Relaxed surfaces of WSi2 (Cccm)

Miller indices refer to the conventional cell with roughly a = 4.6 Å, b = 7.9 Å, c = 8.9 Å. A slab's termination, or an adsorbate's site, needn't be the most stable one. Unless it was free, the lattice is the bulk crystal's, which may come from another functional.

A (001) slab (16 Si and 8 W atoms), relaxed in r2SCAN with the first 12 atoms held:
24
Lattice="4.5263 0 0 -2.2631 3.9233 0 0 0 30.5655" pbc="T T F"
W 0 0 11.892
Si 2.263 1.298 11.892
Si 0 2.625 11.892
Si 3.401 0.644 14.152
W 1.132 1.962 14.152
Si -1.138 3.279 14.152
W 0 0 16.413
Si 2.263 1.298 16.413
Si 0 2.625 16.413
Si 1.125 0.644 18.674
W -1.132 1.962 18.674
Si 1.138 3.279 18.674
Si 2.306 1.328 7.336
Si -0.042 2.595 7.336
W 0 0 7.496
Si 1.13 0.65 9.617
Si 1.133 3.273 9.617
W -1.132 1.962 9.679
W 0 0 20.901
Si 2.296 1.252 20.924
Si -0.033 2.671 20.924
W 1.132 1.962 22.948
Si 3.437 0.638 23.199
Si -1.174 3.286 23.199

A (011) slab (32 Si and 16 W atoms), relaxed in r2SCAN:
48
Lattice="4.5263 0 0 0 11.9728 0 0 0 25.6203" pbc="T T F"
Si 4.486 5.309 7.422
Si 2.303 11.295 7.422
Si 1.143 2.245 7.509
Si 1.12 8.232 7.509
W 2.248 4.385 8.391
W 0.015 10.371 8.391
W 3.383 1.44 8.483
W 3.407 7.427 8.483
Si 4.515 3.569 9.214
Si 2.275 9.556 9.214
Si 1.101 0.496 9.311
Si 1.162 6.482 9.311
Si 3.416 5.609 10.32
Si 3.374 11.596 10.32
Si 2.237 2.565 10.389
Si 0.026 8.552 10.389
W 1.142 4.686 11.293
W 1.121 10.673 11.293
W 4.515 1.711 11.373
W 2.274 7.698 11.373
Si 2.251 0.874 12.317
Si 3.399 3.84 12.298
Si 0.012 6.86 12.317
Si 3.39 9.827 12.298
Si 1.127 2.99 13.322
Si 2.275 5.957 13.304
Si 1.136 8.976 13.322
Si 4.514 11.943 13.304
W 0.011 5.119 14.247
W 2.252 11.105 14.247
W 3.384 2.144 14.327
W 3.405 8.13 14.327
Si 2.289 4.265 15.231
Si 4.5 10.251 15.231
Si 1.11 1.221 15.3
Si 1.153 7.207 15.3
Si 3.364 0.348 16.309
Si 3.425 6.334 16.309
Si 0.011 3.261 16.407
Si 2.252 9.247 16.407
W 1.144 5.39 17.137
W 1.119 11.376 17.137
W 2.278 2.446 17.23
W 4.511 8.432 17.23
Si 3.383 4.585 18.111
Si 3.406 10.572 18.111
Si 0.04 1.521 18.198
Si 2.223 7.508 18.198

A (131) slab (40 Si and 20 W atoms), relaxed in r2SCAN:
60
Lattice="7.8415 0 0 -3.919 9.3224 0 0 0 24.642" pbc="T T F"
Si -2.535 7.779 7.311
Si 2.544 7.823 7.375
W 0.03 7.741 7.505
Si 5.209 0.603 7.915
Si 3.323 5.241 7.919
Si 0.515 5.309 7.924
Si 2.669 0.563 7.957
W -1.965 5.311 8.019
W 0.04 0.525 8.075
Si 6.508 2.772 8.273
Si 1.382 2.651 8.389
W 3.946 2.757 8.543
Si 1.329 7.151 9.543
Si -1.33 7.133 9.627
W 3.91 7.15 9.593
W 1.901 4.663 10.027
Si 1.317 0.009 10.132
Si 6.537 0.027 10.123
Si -0.687 4.655 10.107
Si 4.563 4.685 10.116
W 0.02 9.291 10.178
Si 2.631 2.197 10.646
Si 5.255 2.223 10.603
W 0.015 2.212 10.674
Si -2.611 6.58 11.768
W -0.005 6.572 11.796
Si 2.593 6.581 11.802
Si 0.658 4.121 12.323
Si 3.261 4.101 12.319
W 5.88 4.111 12.321
Si -1.313 8.77 12.322
Si 1.313 8.775 12.32
W 3.921 8.772 12.321
Si 1.326 1.641 12.84
W 3.924 1.65 12.846
Si 6.53 1.642 12.874
Si -1.336 5.999 14.039
Si 1.288 6.025 13.996
W 3.904 6.01 13.968
Si -0.644 3.537 14.526
Si 4.606 3.567 14.535
Si -2.618 8.195 14.519
Si 2.602 8.213 14.51
W -0.02 8.253 14.464
W 2.018 3.56 14.615
W 0.009 1.072 15.049
Si 5.249 1.089 15.015
Si 2.59 1.071 15.099
W -0.027 5.465 16.099
Si 2.537 5.571 16.253
Si 5.252 5.45 16.369
W 5.884 2.912 16.623
W 3.879 7.697 16.567
Si 3.404 2.913 16.718
Si 0.596 2.981 16.724
Si -1.29 7.619 16.727
Si 1.25 7.659 16.685
W 3.889 0.481 17.137
Si 1.375 0.399 17.267
Si 6.454 0.443 17.331

A (101) slab (48 Si and 24 W atoms), relaxed in r2SCAN:
72
Lattice="7.8466 0 0 0 10.1126 0 0 0 24.87" pbc="T T F"
Si 3.221 1.471 7.292
Si 0.664 1.628 7.334
Si 2.49 4.095 7.297
Si 5.178 4.147 7.27
Si 0.702 6.528 7.292
Si 3.259 6.684 7.334
Si 1.433 9.152 7.297
Si 6.592 9.204 7.27
W 5.88 1.618 7.519
W 7.79 4.086 7.486
W 5.89 6.674 7.519
W 3.98 9.142 7.486
W 3.877 3.048 9.346
W 0.046 8.104 9.346
W 1.965 0.518 9.415
Si 4.595 0.545 9.383
Si 7.21 0.539 9.361
Si 1.259 3.05 9.362
Si 6.577 3.066 9.417
W 1.958 5.575 9.415
Si 4.559 5.595 9.361
Si 7.175 5.602 9.383
Si 2.664 8.107 9.362
Si 5.193 8.122 9.417
W 0.002 2.025 11.445
Si 2.634 2.019 11.411
Si 5.196 2.039 11.417
Si 3.274 4.548 11.407
Si 0.654 4.551 11.423
W 5.877 4.559 11.422
Si 1.29 7.075 11.411
W 3.921 7.081 11.445
Si 6.573 7.095 11.417
Si 0.649 9.605 11.407
Si 3.269 9.607 11.423
W 5.893 9.615 11.422
W 3.925 1.005 13.425
W 1.97 3.528 13.448
Si 7.192 3.536 13.447
W 7.845 6.062 13.425
W 1.954 8.584 13.448
Si 4.578 8.592 13.447
Si 1.273 0.992 13.453
Si 6.557 1.012 13.459
Si 4.572 3.538 13.463
Si 2.65 6.048 13.453
Si 5.213 6.068 13.459
Si 7.198 8.595 13.463
Si 0.672 2.485 15.487
Si 3.287 2.491 15.509
W 5.889 2.512 15.455
Si 1.269 5.021 15.453
W 3.969 5.039 15.524
Si 6.587 5.037 15.508
Si 0.636 7.548 15.509
Si 3.252 7.541 15.487
W 5.881 7.568 15.455
Si 2.654 10.078 15.453
Si 5.183 10.093 15.508
W 7.801 10.095 15.524
W 1.956 1.413 17.351
W 0.057 4.001 17.384
W 1.967 6.469 17.351
W 3.866 9.057 17.384
Si 4.587 1.403 17.536
Si 7.182 6.459 17.536
Si 7.144 1.559 17.578
Si 2.668 3.939 17.6
Si 5.356 3.992 17.574
Si 4.625 6.615 17.578
Si 1.255 8.996 17.6
Si 6.414 9.048 17.574
